Relaxed structures: Fm-3m SrO(100) on Pnma GeS(001)

3 cells of SrO(100) on 1 of GeS(001), with [011] along [010]; the film is strained by −1.1% and −3.7% in the plane and +1.5% along its normal. The learned potential PET-MAD placed the film on the substrate, for up to three pairs of terminations. DFT then relaxed up to 6 Å on each side of the interface, with the rest of the substrate held and the rest of the film rigid, and the same atoms of each slab alone.

The interface (20 Ge, 21 O, 20 S and 21 Sr atoms), relaxed in r2SCAN+rVV10:
82
Lattice="3.6021 0 0 0 10.5188 0 0 0 53.76" pbc="T T F"
Ge 2.708 0.469 6.622
S 0.908 1.477 7.891
S 2.705 8.924 7.905
Ge 0.899 3.919 8.38
Ge 0.903 9.251 9.501
S 2.7 3.632 9.958
S 0.902 6.888 10.083
Ge 2.708 1.262 10.688
Ge 2.705 6.58 11.676
S 0.909 1.608 12.274
S 2.702 8.924 12.383
Ge 0.9 3.96 12.932
Ge 0.9 9.219 13.978
S 2.702 3.664 14.527
S 0.9 6.854 14.588
Ge 2.702 1.299 15.136
Ge 2.702 6.559 16.183
S 0.9 1.595 16.732
S 2.702 8.924 16.792
Ge 0.9 3.96 17.341
Ge 0.9 9.219 18.388
S 2.702 3.664 18.936
S 0.9 6.854 18.997
Ge 2.702 1.299 19.546
Ge 2.702 6.559 20.592
S 0.9 1.595 21.141
S 2.702 8.924 21.202
Ge 0.9 3.96 21.75
Ge 0.9 9.219 22.797
S 2.701 3.644 23.346
S 0.901 6.867 23.423
Ge 2.701 1.288 24.028
Ge 2.701 6.504 24.998
S 0.9 1.559 25.643
S 2.701 8.92 25.689
Ge 0.899 3.901 26.195
Ge 0.9 9.056 27.284
S 0.9 6.629 27.455
S 2.7 3.592 27.842
Ge 2.699 5.764 28.869
Sr 0.889 2.765 31.367
Sr 0.89 9.803 31.413
O 2.691 1.026 31.541
O 2.69 4.527 31.529
Sr 0.89 6.323 31.577
O 2.691 8.05 31.576
Sr 2.691 1.035 34.025
O 0.89 2.788 34.018
O 0.89 9.795 34.031
Sr 2.691 4.51 34.054
O 0.89 6.289 34.058
Sr 2.691 8.068 34.077
O 2.691 1.03 36.654
Sr 0.89 2.783 36.654
O 2.691 4.536 36.654
Sr 0.89 6.289 36.654
O 2.691 8.042 36.654
Sr 0.89 9.796 36.654
Sr 2.691 1.03 39.266
O 0.89 2.783 39.266
Sr 2.691 4.536 39.266
O 0.89 6.289 39.266
Sr 2.691 8.042 39.266
O 0.89 9.796 39.266
O 2.691 1.03 41.878
Sr 0.89 2.783 41.878
O 2.691 4.536 41.878
Sr 0.89 6.289 41.878
O 2.691 8.042 41.878
Sr 0.89 9.796 41.878
Sr 2.69 1.031 44.49
O 0.889 2.785 44.484
Sr 2.69 4.537 44.49
O 0.889 6.291 44.484
Sr 2.69 8.044 44.49
O 0.889 9.798 44.484
O 2.69 1.027 46.997
O 2.69 4.533 46.997
O 2.69 8.039 46.997
Sr 0.89 2.783 47.082
Sr 0.89 6.289 47.082
Sr 0.89 9.795 47.082

The strained slab of Fm-3m SrO(100) alone (21 O and 21 Sr atoms), relaxed in r2SCAN+rVV10:
42
Lattice="3.6021 0 0 0 10.5188 0 0 0 28.8" pbc="T T F"
Sr 0.888 2.727 6.605
Sr 0.887 6.234 6.605
Sr 0.888 9.74 6.605
O 2.689 0.973 6.671
O 2.689 4.48 6.671
O 2.689 7.986 6.671
Sr 2.689 0.975 9.188
O 0.888 2.728 9.16
Sr 2.688 4.481 9.188
O 0.887 6.234 9.16
Sr 2.689 7.987 9.188
O 0.888 9.74 9.16
O 2.689 0.975 11.788
Sr 0.888 2.728 11.788
O 2.689 4.481 11.788
Sr 0.888 6.234 11.788
O 2.689 7.987 11.788
Sr 0.888 9.74 11.788
Sr 2.689 0.975 14.399
O 0.888 2.728 14.399
Sr 2.689 4.481 14.399
O 0.888 6.234 14.399
Sr 2.689 7.987 14.399
O 0.888 9.74 14.399
O 2.689 0.975 17.012
Sr 0.888 2.728 17.012
O 2.689 4.481 17.012
Sr 0.888 6.234 17.012
O 2.689 7.987 17.012
Sr 0.888 9.74 17.012
Sr 2.689 0.976 19.623
O 0.887 2.73 19.617
Sr 2.689 4.482 19.623
O 0.887 6.236 19.617
Sr 2.689 7.989 19.623
O 0.887 9.742 19.617
O 2.689 0.972 22.13
O 2.689 4.478 22.13
O 2.689 7.984 22.13
Sr 0.888 2.727 22.215
Sr 0.888 6.234 22.215
Sr 0.888 9.74 22.215
